Relaxed point defects in Al2SnInAu2 (P-4m2)

Each is one defect in a periodic cell, named by the atoms that it adds and removes. Nearby atoms may have rearranged, and its site needn't be the most stable one. Unless it was free, the lattice is the bulk crystal's, which may come from another functional.

One interstitial H atom (Al12Au12HIn6Sn6), relaxed in r2SCAN with the lattice free:
37
Lattice="4.4904 0 6.3517 4.5075 0 -6.3638 8.998 13.3581 -0.012" pbc="T T T"
Au 8.993 6.716 -5.037
In 4.3 0.037 -3.425
Sn 6.759 2.262 -3.178
In 8.973 4.5 -3.195
Sn 11.241 6.716 -3.215
In 8.973 8.932 -3.195
Sn 11.236 11.134 -3.196
H 5.033 0.037 -1.543
Au 2.165 0.037 -1.37
Au 11.248 8.929 -1.376
Au 6.8 0.037 -1.256
Au 6.749 4.507 -1.349
Al 9.001 0.037 -0.03
Al 2.262 2.285 -0.024
Al 6.767 2.314 0.026
Al 4.495 4.504 -0.027
Al 9.004 4.513 -0.037
Al 6.743 6.716 0.004
Al 11.241 6.716 -0.018
Al 9.004 8.919 -0.037
Al 13.493 8.928 -0.039
Al 11.26 11.148 -0.036
Al 15.765 11.119 0.014
Al 4.329 0.037 0.117
Au 4.498 2.283 1.327
Au 9.04 2.31 1.311
Au 8.996 6.716 1.325
Au 9.04 11.123 1.311
Au 13.496 11.15 1.315
In 4.455 0.037 3.168
Sn 6.728 2.299 3.168
In 8.998 4.502 3.173
Sn 11.235 6.716 3.157
In 8.998 8.931 3.173
Sn 11.25 11.171 3.174
Au 6.74 4.504 4.988
Au 11.239 8.926 5.003
